Relaxed structures from a DFT study of interstitial H near the interface of SiO2 on Si(110)

They can include metastable forms and reference structures, such as a clean host or a free molecule. Learned potentials proposed many of the starting structures, and made any amorphous part.

A periodic cell (H7O73Si152, charge -1), relaxed in r2SCAN:
232
Lattice="10.8886 0 0 0 11.5491 0 -0.1241 0.8352 31.0585" pbc="T T T"
Si 1.521 4.099 0.529
Si 1.501 0.319 0.61
Si 7.925 2.16 0.627
Si 7.958 6.083 0.634
Si 2.865 6.049 0.679
Si 1.435 7.9 0.671
Si 2.723 9.87 0.706
Si 6.628 0.209 0.836
Si 2.906 2.202 0.765
Si 6.669 4.135 0.845
Si 8.072 9.928 0.804
Si 6.688 8.038 0.855
Si 9.499 2.201 2.432
Si 0.028 4.116 2.43
Si 9.515 6.04 2.446
Si 0.011 0.299 2.489
Si -0.008 7.958 2.549
Si 9.539 9.909 2.619
Si 4.066 6.042 2.697
Si 3.99 9.885 2.694
Si 5.343 0.251 2.764
Si 4.047 2.208 2.789
Si 5.397 4.121 2.78
Si 5.381 7.995 2.772
Si 8.18 2.196 4.45
Si 1.286 0.282 4.507
Si 1.28 4.127 4.475
Si 8.183 6.042 4.456
Si 1.29 7.964 4.532
Si 6.811 0.271 4.579
Si 2.631 2.206 4.618
Si 6.829 4.121 4.597
Si 2.648 6.044 4.557
Si 6.822 7.97 4.599
Si 2.63 9.897 4.58
Si 8.176 9.9 4.556
Si 9.489 2.195 6.421
Si 10.842 4.125 6.428
Si 9.487 6.049 6.431
Si 5.416 0.276 6.481
Si 10.847 0.275 6.457
Si 4.047 2.203 6.497
Si 5.424 4.122 6.49
Si 4.048 6.042 6.462
Si 5.417 7.969 6.492
Si 10.846 7.968 6.474
Si 4.046 9.897 6.473
Si 9.496 9.897 6.493
Si 1.333 0.273 8.383
Si 6.759 0.274 8.409
Si 2.692 2.2 8.414
Si 8.125 2.198 8.357
Si 1.325 4.122 8.361
Si 6.762 4.121 8.415
Si 2.694 6.044 8.39
Si 8.119 6.049 8.363
Si 1.334 7.969 8.393
Si 6.757 7.972 8.425
Si 2.696 9.896 8.408
Si 8.119 9.898 8.405
Si 4.038 2.197 10.343
Si 9.485 2.195 10.282
Si -0.041 4.122 10.287
Si 5.404 4.122 10.339
Si 4.042 6.046 10.323
Si 9.489 6.048 10.282
Si -0.037 7.972 10.318
Si 4.041 9.895 10.348
Si 9.495 9.898 10.314
Si -0.035 11.823 10.309
Si 5.403 11.821 10.335
Si 5.404 7.972 10.355
Si 2.655 2.195 12.25
Si 8.146 2.193 12.223
Si 1.301 4.128 12.23
Si 6.777 4.118 12.247
Si 8.135 6.047 12.212
Si 2.669 6.054 12.234
Si 8.147 9.896 12.242
Si 6.78 11.816 12.241
Si 1.308 7.974 12.262
Si 6.784 7.979 12.271
Si 2.673 9.894 12.274
Si 1.301 11.812 12.259
Si 4.048 2.183 14.142
Si 5.375 4.128 14.144
Si 4.062 6.084 14.131
Si 9.487 6.053 14.138
Si 5.388 11.812 14.142
Si 9.488 2.187 14.168
Si -0.046 4.113 14.166
Si -0.036 7.972 14.21
Si 5.418 7.994 14.2
Si 4.03 9.887 14.211
Si 9.489 9.892 14.179
Si -0.038 11.818 14.204
Si 8.103 2.205 16.049
Si 1.452 4.11 15.986
Si 8.061 6.045 16.009
Si 2.715 6.06 16.037
Si 2.748 2.163 16.085
Si 6.723 4.107 16.053
Si 8.066 9.917 16.062
Si 1.313 11.845 16.145
Si 6.729 11.847 16.06
Si 1.309 7.965 16.167
Si 6.705 7.992 16.189
Si 2.675 9.895 16.162
H 10.652 2.107 16.351
Si 9.722 2.331 17.764
Si 9.511 5.948 17.825
Si 0.192 4.212 17.896
Si 4.102 2.186 18.025
Si 5.443 4.113 18.039
Si 4.024 5.995 17.987
Si 10.675 7.98 18.011
Si 9.427 9.986 17.954
Si 5.422 11.79 18.016
Si -0.035 11.842 18.063
Si 5.282 7.945 18.151
Si 3.97 9.96 18.161
O 8.662 2.771 19.051
O 8.603 5.526 19.148
H 3.189 2.187 19.209
O 1.001 4.379 19.343
O 3.082 6.006 19.343
O 8.521 10.094 19.342
O 6.397 11.7 19.347
O 6.404 4.112 19.387
O 3.082 10.244 19.542
O 0.812 11.596 19.467
O 6.099 7.67 19.585
Si 8.006 4.099 19.668
Si 1.901 5.377 20.239
Si 7.425 10.847 20.247
Si 0.257 7.936 20.305
Si 1.744 10.647 20.379
O 1.022 6.595 20.837
O 1.023 9.271 20.826
H 9.807 7.946 20.93
Si 6.114 8.182 21.107
O 6.673 9.7 21.116
O 8.319 4.076 21.244
O 8.085 11.887 21.298
O 2.516 4.559 21.483
O 4.631 8.221 21.782
O 1.994 11.449 21.758
O 6.972 7.194 22.09
O 3.096 2.12 22.372
O 4.963 3.987 22.366
Si 3.365 3.707 22.525
Si 8.751 4.58 22.689
Si 7.706 0.83 22.785
O 6.596 1.995 22.803
O 9.194 6.148 22.777
Si 2.103 0.982 22.944
O 9.997 3.725 23.242
Si 8.105 7.251 23.259
O 0.721 1.675 23.435
Si 6.099 3.413 23.38
Si 4.456 8.337 23.386
O 8.43 8.844 23.442
O 9.036 1.289 23.555
O 7.396 4.36 23.58
O 7.046 11.157 23.583
O 3.214 9.279 23.769
Si 10.224 2.292 23.958
O 4.129 6.863 24
O 5.827 8.922 24.036
O 2.95 4.061 24.064
Si 7.245 9.696 24.19
O 2.712 11.791 24.261
H 0.422 9.217 24.393
O 0.8 10.068 24.623
O 5.366 3.29 24.835
O 7.829 6.828 24.825
Si 2.4 10.276 24.75
Si 3.914 3.805 25.347
Si 3.613 6.699 25.53
O 10.133 2.529 25.572
O 2.008 6.958 25.621
O 7.608 9.897 25.757
O 10.287 7.15 25.908
O 9.074 4.876 26.131
O 4.009 5.239 26.107
Si 8.809 6.469 26.065
O 3.28 2.684 26.309
O 2.867 10.035 26.291
H 6.711 12.245 26.263
O 4.367 7.849 26.368
Si 9.469 3.43 26.738
Si 0.809 7.03 26.701
Si 6.788 10.876 26.771
O 5.316 10.278 26.96
Si 4.073 9.282 27.06
O 8.132 2.79 27.408
O 8.129 7.035 27.418
O 1.377 1.299 27.568
Si 2.655 2.271 27.725
O 0.888 5.742 27.65
O 1.022 8.288 27.679
O 10.48 3.574 28.001
O 7.486 10.861 28.23
O 9.87 12.018 28.345
O 2.181 3.617 28.501
O 9.694 9.415 28.497
O 3.738 1.468 28.627
Si 0.8 4.456 28.6
O 3.855 8.904 28.624
O 7.368 4.948 28.702
Si 0.548 12.114 28.742
O 5.925 2.831 28.849
Si 7.448 3.35 28.768
Si 7.409 6.548 28.773
Si 0.369 9.17 28.845
O 5.9 7.14 28.855
O 1.121 10.605 28.911
Si 8.939 10.796 28.883
Si 4.755 7.996 29.626
Si 4.804 2.046 29.695
O 8.298 2.912 30.09
O 0.562 4.872 30.145
O 8.287 6.98 30.08
O 0.678 1.325 30.169
O 0.483 8.5 30.31
O 3.756 6.999 30.425
O 5.528 0.881 30.549
O 8.856 10.879 30.49
O 5.514 8.996 30.64
H 3.537 10.704 30.619
O 4.007 3.027 30.704
H 5.587 5.03 30.77

A periodic cell (H7O73Si152, charge -1), relaxed in r2SCAN:
232
Lattice="10.8886 0 0 0 11.5491 0 -0.1241 0.8352 31.0585" pbc="T T T"
Si 1.523 4.104 0.525
Si 1.499 0.317 0.606
Si 7.927 2.16 0.619
Si 7.964 6.083 0.626
Si 2.87 6.051 0.675
Si 1.438 7.9 0.669
Si 2.726 9.871 0.698
Si 6.629 0.209 0.825
Si 2.904 2.203 0.756
Si 6.673 4.136 0.836
Si 8.072 9.926 0.802
Si 6.69 8.036 0.851
Si 9.504 2.203 2.423
Si 0.032 4.119 2.425
Si 9.521 6.042 2.438
Si 0.015 0.301 2.486
Si -0.004 7.96 2.546
Si 9.544 9.912 2.614
Si 4.073 6.043 2.691
Si 3.995 9.886 2.685
Si 5.348 0.253 2.754
Si 4.051 2.21 2.778
Si 5.403 4.121 2.771
Si 5.386 7.996 2.766
Si 8.187 2.199 4.443
Si 8.192 6.044 4.449
Si 1.296 0.285 4.499
Si 1.288 4.13 4.467
Si 2.655 6.046 4.55
Si 1.299 7.967 4.526
Si 8.183 9.903 4.55
Si 6.818 0.274 4.569
Si 2.639 2.209 4.61
Si 6.837 4.124 4.586
Si 6.831 7.973 4.588
Si 2.639 9.9 4.572
Si 10.858 0.278 6.448
Si 9.501 2.2 6.412
Si 10.852 4.131 6.42
Si 9.496 6.054 6.424
Si 5.426 0.28 6.473
Si 4.059 2.208 6.487
Si 5.435 4.128 6.478
Si 4.058 6.046 6.453
Si 5.428 7.972 6.48
Si 10.858 7.971 6.468
Si 4.056 9.901 6.463
Si 9.508 9.9 6.484
Si 8.137 2.205 8.346
Si 1.347 0.277 8.37
Si 6.777 0.278 8.396
Si 2.704 2.207 8.404
Si 1.336 4.129 8.353
Si 6.778 4.13 8.399
Si 2.707 6.05 8.382
Si 8.139 6.055 8.362
Si 1.344 7.973 8.389
Si 6.772 7.973 8.407
Si 2.709 9.899 8.399
Si 8.134 9.899 8.394
Si -0.028 0.277 10.289
Si 4.061 2.204 10.327
Si 9.504 2.204 10.268
Si -0.028 4.137 10.28
Si 5.425 4.13 10.32
Si 4.061 6.053 10.312
Si 9.49 6.056 10.3
Si -0.018 7.97 10.32
Si 5.427 7.976 10.338
Si 4.063 9.899 10.332
Si 9.51 9.895 10.305
Si 5.42 11.825 10.318
Si 2.673 2.202 12.226
Si 8.145 2.201 12.197
Si 1.322 4.137 12.216
Si 6.802 4.141 12.223
Si 2.694 6.056 12.227
Si 8.162 9.897 12.234
Si 1.327 11.821 12.218
Si 6.796 11.815 12.227
Si 8.178 6.058 12.263
Si 1.328 7.979 12.267
Si 6.799 7.977 12.256
Si 2.688 9.905 12.25
Si 4.066 2.18 14.115
Si 9.54 2.202 14.091
Si 5.408 4.104 14.117
Si -0.053 4.167 14.123
Si 4.088 6.072 14.125
Si 5.422 11.825 14.14
Si -0.047 7.933 14.189
Si 5.404 8.017 14.159
Si 4.029 9.914 14.194
Si 9.518 9.884 14.164
Si -0.015 11.817 14.155
Si 9.409 6.061 14.276
Si 1.466 4.097 15.929
Si 8.219 2.195 16.017
Si 6.751 4.036 16.022
Si 2.72 6.058 16.026
Si 8.08 9.921 16.031
Si 2.788 2.166 16.074
Si 1.302 7.962 16.14
Si 6.657 8.066 16.141
Si 1.343 11.843 16.094
Si 6.79 11.861 16.055
Si 2.677 9.89 16.16
Si 7.837 6.059 16.354
H 6.975 6.056 17.715
Si 0.207 4.175 17.843
Si 9.659 2.312 17.913
Si 9.533 5.906 17.901
Si 9.414 9.945 17.944
Si 4.125 2.189 18.039
Si 5.489 4.109 18.006
Si 4.056 5.977 17.956
Si 10.693 7.952 18.004
Si -0.043 11.799 18.019
Si 5.451 11.798 17.993
Si 5.277 7.954 18.124
Si 3.988 9.972 18.155
H 3.19 2.131 19.204
O 8.654 2.704 19.166
O 1.053 4.298 19.278
O 8.817 5.431 19.333
O 3.121 5.949 19.317
O 8.541 10.094 19.349
O 6.423 11.7 19.33
O 6.455 4.11 19.359
O 0.83 11.586 19.407
O 3.124 10.304 19.541
O 6.084 7.714 19.57
Si 8.022 4.08 19.752
Si 1.925 5.32 20.189
Si 7.435 10.848 20.247
Si 0.299 7.915 20.283
Si 1.761 10.655 20.352
O 1.043 6.545 20.771
O 1.082 9.251 20.781
H 9.867 7.937 20.943
Si 6.103 8.197 21.098
O 6.677 9.71 21.122
O 8.227 3.983 21.337
O 8.086 11.893 21.301
O 2.523 4.513 21.45
O 1.952 11.463 21.735
O 4.622 8.233 21.778
O 6.958 7.196 22.074
O 3.11 2.099 22.378
O 4.969 3.976 22.38
Si 3.369 3.689 22.517
Si 8.72 4.552 22.743
Si 7.707 0.823 22.794
O 6.585 1.976 22.834
O 9.159 6.12 22.764
Si 2.094 0.975 22.938
Si 8.089 7.241 23.247
O 9.994 3.725 23.27
O 0.722 1.682 23.435
Si 6.087 3.393 23.412
Si 4.452 8.332 23.383
O 8.428 8.83 23.432
O 9.039 1.285 23.56
O 7.057 11.143 23.586
O 7.383 4.335 23.661
O 3.208 9.268 23.771
Si 10.226 2.285 23.972
O 2.933 4.06 24.046
O 4.126 6.856 23.993
O 5.826 8.913 24.032
Si 7.247 9.681 24.189
O 2.696 11.772 24.248
H 0.391 9.195 24.502
O 0.786 10.062 24.612
Si 2.385 10.262 24.748
O 7.825 6.823 24.817
O 5.329 3.262 24.851
Si 3.88 3.798 25.342
Si 3.603 6.696 25.521
O 10.137 2.518 25.585
O 1.999 6.964 25.609
O 7.612 9.875 25.755
O 10.284 7.156 25.902
O 9.084 4.876 26.127
O 3.985 5.232 26.1
Si 8.807 6.469 26.058
O 3.229 2.684 26.299
O 2.854 10.024 26.289
H 6.735 12.23 26.262
O 4.359 7.841 26.363
Si 9.467 3.429 26.741
Si 0.805 7.024 26.696
Si 6.79 10.859 26.765
O 5.309 10.277 26.93
Si 4.07 9.278 27.051
O 8.125 2.792 27.399
O 8.127 7.033 27.409
O 1.361 1.291 27.574
O 0.887 5.728 27.633
Si 2.636 2.266 27.727
O 1.021 8.276 27.682
O 10.469 3.574 28.01
O 7.475 10.831 28.23
O 9.856 12.003 28.34
O 2.169 3.608 28.513
O 9.69 9.399 28.493
O 3.735 1.468 28.615
Si 0.793 4.455 28.601
O 3.862 8.909 28.617
O 7.367 4.949 28.695
Si 0.532 12.104 28.745
O 5.92 2.833 28.838
Si 7.443 3.35 28.761
Si 7.409 6.548 28.767
O 5.901 7.141 28.848
Si 0.365 9.159 28.847
O 1.111 10.597 28.911
Si 8.93 10.777 28.88
Si 4.758 7.998 29.62
Si 4.801 2.045 29.684
O 8.294 2.909 30.08
O 0.559 4.888 30.142
O 8.289 6.982 30.071
O 0.66 1.315 30.171
O 0.482 8.492 30.312
O 3.757 7.002 30.417
O 5.529 0.883 30.537
O 8.855 10.865 30.486
O 5.519 8.997 30.634
H 3.536 10.705 30.609
O 4.005 3.026 30.694
H 5.592 5.031 30.761

A periodic cell (H7O73Si152, charge +1), relaxed in HSE06:
232
Lattice="10.8886 0 0 0 11.5491 0 -0.1241 0.8352 31.0585" pbc="T T T"
Si 1.533 4.089 0.548
Si 1.514 0.308 0.636
Si 7.932 2.158 0.651
Si 2.873 6.042 0.69
Si 7.962 6.079 0.655
Si 1.446 7.894 0.688
Si 2.733 9.861 0.73
Si 2.915 2.194 0.788
Si 8.064 9.925 0.816
Si 6.629 0.211 0.851
Si 6.679 4.13 0.868
Si 6.688 8.03 0.871
Si 9.511 2.195 2.449
Si 0.033 4.111 2.442
Si 0.016 0.291 2.504
Si 9.525 6.034 2.461
Si -0.003 7.952 2.56
Si 9.547 9.903 2.623
Si 4.077 6.035 2.708
Si 4 9.878 2.713
Si 5.349 0.244 2.78
Si 4.064 2.203 2.804
Si 5.407 4.116 2.799
Si 5.385 7.988 2.788
Si 1.299 0.275 4.511
Si 8.191 2.189 4.457
Si 1.292 4.121 4.478
Si 8.195 6.036 4.463
Si 1.302 7.958 4.535
Si 6.827 0.264 4.582
Si 2.638 2.2 4.622
Si 6.846 4.115 4.606
Si 2.656 6.037 4.56
Si 6.837 7.963 4.603
Si 2.637 9.891 4.59
Si 8.187 9.892 4.557
Si 9.506 2.189 6.419
Si 10.853 4.119 6.427
Si 9.503 6.043 6.429
Si 5.428 0.269 6.476
Si 10.858 0.267 6.453
Si 4.064 2.196 6.489
Si 5.435 4.116 6.487
Si 4.064 6.035 6.455
Si 5.428 7.962 6.488
Si 10.859 7.961 6.471
Si 4.063 9.891 6.47
Si 9.513 9.889 6.487
Si 8.136 2.192 8.345
Si 1.352 0.264 8.368
Si 6.777 0.267 8.396
Si 2.706 2.193 8.398
Si 1.344 4.116 8.351
Si 6.781 4.116 8.402
Si 2.711 6.037 8.378
Si 8.134 6.043 8.355
Si 1.355 7.961 8.38
Si 6.774 7.965 8.414
Si 2.713 9.888 8.399
Si 8.133 9.888 8.392
Si 4.059 2.191 10.317
Si 9.508 2.189 10.26
Si -0.026 4.118 10.271
Si 5.42 4.116 10.317
Si 4.064 6.04 10.305
Si 9.509 6.046 10.268
Si -0.011 7.963 10.3
Si 5.424 7.964 10.341
Si 4.064 9.887 10.331
Si 9.517 9.882 10.293
Si -0.024 11.812 10.282
Si 5.419 11.813 10.314
Si 2.675 2.188 12.215
Si 8.148 2.183 12.183
Si 1.329 4.126 12.203
Si 6.798 4.116 12.219
Si 2.695 6.045 12.214
Si 8.156 6.042 12.197
Si 1.336 7.969 12.24
Si 2.692 9.896 12.249
Si 8.169 9.881 12.217
Si 1.326 11.807 12.213
Si 6.806 11.793 12.209
Si 6.794 7.972 12.263
Si 4.1 2.154 14.076
Si 9.53 2.175 14.083
Si -0.021 4.105 14.138
Si 5.408 4.102 14.116
Si 4.08 6.06 14.114
Si 9.508 6.057 14.124
Si -0.013 11.802 14.148
Si 5.439 11.798 14.115
Si -0.018 7.974 14.176
Si 5.396 7.999 14.173
Si 4.027 9.902 14.194
Si 9.499 9.884 14.158
Si 1.565 4.042 15.9
Si 7.964 6.086 15.909
Si 2.85 2.102 16.034
Si 8.2 2.196 15.997
Si 6.765 4.079 16.025
Si 2.735 6.056 16.027
Si 8.074 9.906 16.038
Si 6.773 11.849 16.045
Si 1.306 7.953 16.132
Si 1.349 11.827 16.077
Si 6.642 8.031 16.17
Si 2.688 9.878 16.166
H 10.481 5.222 17.232
Si 0.35 3.93 17.839
Si 9.313 6.182 17.752
Si 9.6 2.257 17.911
Si 9.407 9.981 17.943
Si 4.154 2.175 18.007
Si 5.48 4.112 17.992
Si 4.041 5.973 17.965
Si 10.714 8.019 18.008
Si -0.019 11.8 18.008
Si 5.469 11.782 18.004
Si 5.27 7.941 18.176
Si 3.984 9.974 18.169
O 8.621 2.705 19.147
O 8.78 5.405 19.062
H 3.212 2.2 19.165
O 6.453 4.179 19.329
O 0.931 4.385 19.28
O 3.085 5.887 19.297
O 8.561 10.104 19.35
O 6.454 11.694 19.313
O 0.859 11.613 19.38
O 3.114 10.294 19.54
O 6.104 7.66 19.586
Si 8.018 4.106 19.693
Si 1.899 5.329 20.216
Si 0.274 7.922 20.307
Si 7.447 10.843 20.258
Si 1.755 10.671 20.355
O 1.043 9.274 20.731
O 1.048 6.573 20.776
H 9.834 7.924 20.938
Si 6.121 8.174 21.123
O 6.672 9.691 21.077
O 8.339 4.154 21.236
O 8.094 11.886 21.301
O 2.465 4.475 21.438
O 1.919 11.464 21.73
O 4.64 8.207 21.782
O 7.004 7.2 22.08
O 4.926 3.95 22.323
O 3.063 2.084 22.355
Si 3.336 3.665 22.515
Si 8.729 4.604 22.723
Si 7.696 0.824 22.795
O 6.614 2.012 22.766
O 9.194 6.16 22.8
Si 2.055 0.97 22.948
O 9.944 3.704 23.247
Si 8.108 7.267 23.29
O 0.686 1.684 23.424
Si 6.067 3.408 23.355
Si 4.451 8.333 23.392
O 8.42 8.86 23.444
O 7.34 4.391 23.541
O 7.002 11.15 23.549
O 9.019 1.262 23.577
O 3.227 9.298 23.748
Si 10.194 2.28 23.983
O 2.928 4.042 24.039
O 4.099 6.867 23.994
O 5.837 8.898 24.02
Si 7.231 9.706 24.194
O 2.668 11.769 24.242
O 0.799 10.046 24.601
H 0.372 9.199 24.721
O 5.333 3.268 24.797
O 7.846 6.839 24.846
Si 2.392 10.255 24.755
Si 3.89 3.79 25.332
Si 3.606 6.694 25.533
O 10.114 2.53 25.583
O 2.006 6.953 25.648
O 7.602 9.932 25.743
O 10.297 7.145 25.936
O 9.071 4.874 26.133
O 4.004 5.225 26.074
Si 8.817 6.469 26.095
H 6.685 0.711 26.278
O 3.259 2.676 26.295
O 2.881 10.007 26.28
O 4.378 7.835 26.36
Si 0.815 7.026 26.738
Si 9.468 3.437 26.76
Si 6.783 10.891 26.78
O 5.323 10.267 26.958
Si 4.089 9.264 27.063
O 8.14 2.798 27.438
O 8.136 7.029 27.442
O 1.391 1.291 27.6
Si 2.663 2.271 27.731
O 0.898 5.754 27.694
O 1.018 8.299 27.694
O 10.494 3.587 28.001
O 7.504 10.867 28.222
O 9.886 12.015 28.377
O 2.192 3.62 28.494
O 9.702 9.418 28.525
O 3.767 1.489 28.619
Si 0.814 4.452 28.618
O 3.876 8.884 28.622
O 7.388 4.949 28.733
Si 7.462 3.354 28.802
Si 7.419 6.545 28.801
Si 0.562 12.107 28.773
O 5.942 2.843 28.886
O 5.91 7.128 28.877
Si 0.374 9.171 28.872
O 1.132 10.6 28.941
Si 8.944 10.799 28.898
Si 4.763 7.983 29.64
Si 4.811 2.056 29.71
O 8.31 2.917 30.122
O 8.291 6.98 30.108
O 0.696 1.313 30.2
O 0.582 4.847 30.167
O 0.496 8.499 30.331
O 3.758 6.995 30.439
O 8.832 10.877 30.5
O 5.526 0.892 30.572
O 4 3.023 30.718
O 5.515 8.978 30.66
H 3.555 10.696 30.651
H 5.589 5.021 30.801

A periodic cell (H7O73Si152, net moment 1 μB), relaxed in HSE06:
232
Lattice="10.8886 0 0 0 11.5491 0 -0.1241 0.8352 31.0585" pbc="T T T"
Si 1.534 4.091 0.544
Si 1.515 0.307 0.638
Si 7.934 2.157 0.649
Si 7.966 6.078 0.648
Si 2.877 6.043 0.689
Si 1.448 7.893 0.691
Si 2.736 9.86 0.731
Si 6.63 0.21 0.85
Si 2.916 2.194 0.784
Si 8.066 9.924 0.817
Si 6.681 4.13 0.866
Si 6.692 8.028 0.87
Si 9.514 2.194 2.447
Si 0.037 4.11 2.44
Si 0.02 0.291 2.505
Si 9.528 6.033 2.456
Si 0 7.951 2.56
Si 9.55 9.902 2.623
Si 4.081 6.034 2.706
Si 4.005 9.876 2.712
Si 5.353 0.244 2.779
Si 4.065 2.203 2.801
Si 5.411 4.115 2.797
Si 5.39 7.986 2.786
Si 1.303 0.274 4.511
Si 8.195 2.188 4.456
Si 1.295 4.12 4.477
Si 8.2 6.034 4.461
Si 1.306 7.956 4.535
Si 6.831 0.263 4.582
Si 2.643 2.2 4.621
Si 6.849 4.114 4.605
Si 2.66 6.036 4.559
Si 6.841 7.962 4.601
Si 2.643 9.889 4.589
Si 8.191 9.891 4.558
Si 9.51 2.187 6.419
Si 10.859 4.118 6.426
Si 9.507 6.041 6.428
Si -0.024 0.266 6.454
Si 5.433 0.268 6.477
Si 4.068 2.195 6.489
Si 5.44 4.115 6.487
Si 4.068 6.034 6.455
Si -0.024 7.959 6.472
Si 5.434 7.96 6.487
Si 4.067 9.889 6.469
Si 9.518 9.888 6.488
Si 8.141 2.191 8.345
Si 1.358 0.263 8.369
Si 6.784 0.264 8.397
Si 2.712 2.192 8.4
Si 1.349 4.115 8.35
Si 6.785 4.115 8.403
Si 2.717 6.036 8.38
Si 8.141 6.042 8.355
Si 1.359 7.96 8.383
Si 6.78 7.962 8.412
Si 2.719 9.886 8.399
Si 8.14 9.886 8.394
Si 4.069 2.188 10.317
Si 9.514 2.189 10.259
Si -0.019 4.119 10.271
Si 5.428 4.114 10.32
Si 4.07 6.039 10.306
Si 9.512 6.045 10.272
Si -0.005 7.961 10.305
Si 5.433 7.962 10.341
Si 4.069 9.884 10.332
Si 9.523 9.881 10.297
Si -0.019 11.813 10.283
Si 5.427 11.809 10.315
Si 2.687 2.186 12.215
Si 8.156 2.183 12.182
Si 1.34 4.122 12.2
Si 6.808 4.117 12.221
Si 2.703 6.043 12.217
Si 8.17 6.041 12.209
Si 1.339 7.965 12.247
Si 2.691 9.895 12.245
Si 8.177 9.877 12.222
Si 1.331 11.809 12.212
Si 6.814 11.792 12.211
Si 6.801 7.969 12.262
Si 4.109 2.162 14.08
Si 9.538 2.178 14.08
Si 0.001 4.1 14.134
Si 5.421 4.108 14.118
Si 9.519 6.035 14.139
Si 4.091 6.064 14.114
Si -0.011 11.799 14.146
Si 5.445 11.802 14.117
Si -0.013 7.958 14.184
Si 5.398 8.01 14.166
Si 4.03 9.908 14.184
Si 9.508 9.876 14.164
Si 1.538 4.03 15.929
Si 8.002 6.085 15.942
Si 2.843 2.108 16.025
Si 8.215 2.201 15.999
Si 6.786 4.091 16.021
Si 2.731 6.031 16.017
Si 8.085 9.899 16.045
Si 6.794 11.849 16.038
Si 1.312 7.932 16.141
Si 2.682 9.866 16.147
Si 1.36 11.824 16.069
Si 6.661 8.012 16.153
H 10.422 5.364 17.373
Si 0.25 4.102 17.824
Si 9.637 2.308 17.895
Si 9.436 10.006 17.94
Si 4.158 2.17 17.989
Si 5.491 4.102 17.981
Si 4.05 5.964 17.951
Si 8.936 6.498 17.986
Si 10.683 8.018 17.986
Si -0.012 11.839 17.992
Si 5.47 11.778 17.984
Si 5.275 7.934 18.144
Si 3.988 9.967 18.14
O 8.613 2.65 19.139
O 8.824 5.337 19.139
H 3.226 2.19 19.155
O 6.456 4.149 19.325
O 0.968 4.375 19.275
O 3.119 5.888 19.302
O 6.431 11.68 19.315
O 8.588 10.149 19.35
O 0.871 11.636 19.368
O 3.122 10.299 19.517
O 6.059 7.659 19.587
Si 8.022 4.048 19.7
Si 1.903 5.337 20.193
Si 7.449 10.85 20.247
Si 0.28 7.937 20.269
Si 1.762 10.679 20.326
O 1.067 6.597 20.75
O 1.049 9.288 20.718
H 9.853 7.936 20.931
Si 6.109 8.181 21.11
O 6.698 9.683 21.074
O 8.295 4.039 21.265
O 8.069 11.897 21.306
O 2.465 4.511 21.449
O 1.936 11.465 21.715
O 4.635 8.239 21.79
O 6.972 7.193 22.079
O 4.919 3.954 22.342
O 3.045 2.103 22.356
Si 3.322 3.684 22.512
Si 8.711 4.566 22.714
Si 7.677 0.819 22.8
O 6.572 1.986 22.803
O 9.163 6.127 22.762
Si 2.051 0.97 22.93
O 9.945 3.704 23.266
Si 8.095 7.243 23.265
O 0.67 1.66 23.419
Si 6.053 3.398 23.371
Si 4.453 8.338 23.395
O 8.421 8.833 23.437
O 8.996 1.271 23.586
O 7.337 4.364 23.566
O 7.01 11.131 23.561
O 3.23 9.297 23.769
Si 10.187 2.271 23.98
O 2.915 4.051 24.044
O 4.098 6.869 23.994
O 5.838 8.888 24.041
Si 7.241 9.685 24.191
O 2.666 11.778 24.234
H 0.398 9.182 24.637
O 0.801 10.05 24.618
O 5.319 3.272 24.817
O 7.847 6.817 24.829
Si 2.394 10.268 24.756
Si 3.874 3.797 25.334
Si 3.596 6.697 25.528
O 10.119 2.516 25.587
O 1.995 6.958 25.638
O 7.62 9.908 25.743
O 10.29 7.14 25.936
O 9.073 4.866 26.137
O 3.986 5.231 26.082
Si 8.812 6.459 26.082
O 3.242 2.683 26.299
O 2.884 10.031 26.287
H 6.709 12.244 26.266
O 4.36 7.837 26.364
Si 0.809 7.024 26.731
Si 9.471 3.427 26.756
Si 6.798 10.874 26.768
O 5.333 10.26 26.947
Si 4.088 9.273 27.059
O 8.142 2.792 27.438
O 8.125 7.021 27.428
O 1.389 1.288 27.604
Si 2.658 2.27 27.735
O 0.9 5.746 27.683
O 1.019 8.29 27.696
O 10.493 3.582 28.003
O 7.506 10.854 28.218
O 9.885 12.007 28.376
O 2.188 3.615 28.507
O 9.703 9.41 28.527
O 3.765 1.487 28.618
Si 0.811 4.452 28.617
O 3.881 8.898 28.622
O 7.383 4.946 28.729
Si 7.463 3.351 28.798
Si 7.415 6.542 28.791
Si 0.56 12.101 28.775
O 5.943 2.838 28.883
O 5.907 7.128 28.871
Si 0.376 9.165 28.872
O 1.131 10.595 28.94
Si 8.944 10.79 28.897
Si 4.764 7.988 29.635
Si 4.812 2.052 29.708
O 8.311 2.917 30.119
O 8.288 6.978 30.097
O 0.692 1.305 30.202
O 0.579 4.855 30.164
O 0.499 8.495 30.333
O 3.758 7.002 30.434
O 8.832 10.872 30.498
O 5.528 0.89 30.569
H 3.552 10.696 30.648
O 4.003 3.022 30.716
O 5.522 8.979 30.656
H 5.594 5.02 30.797
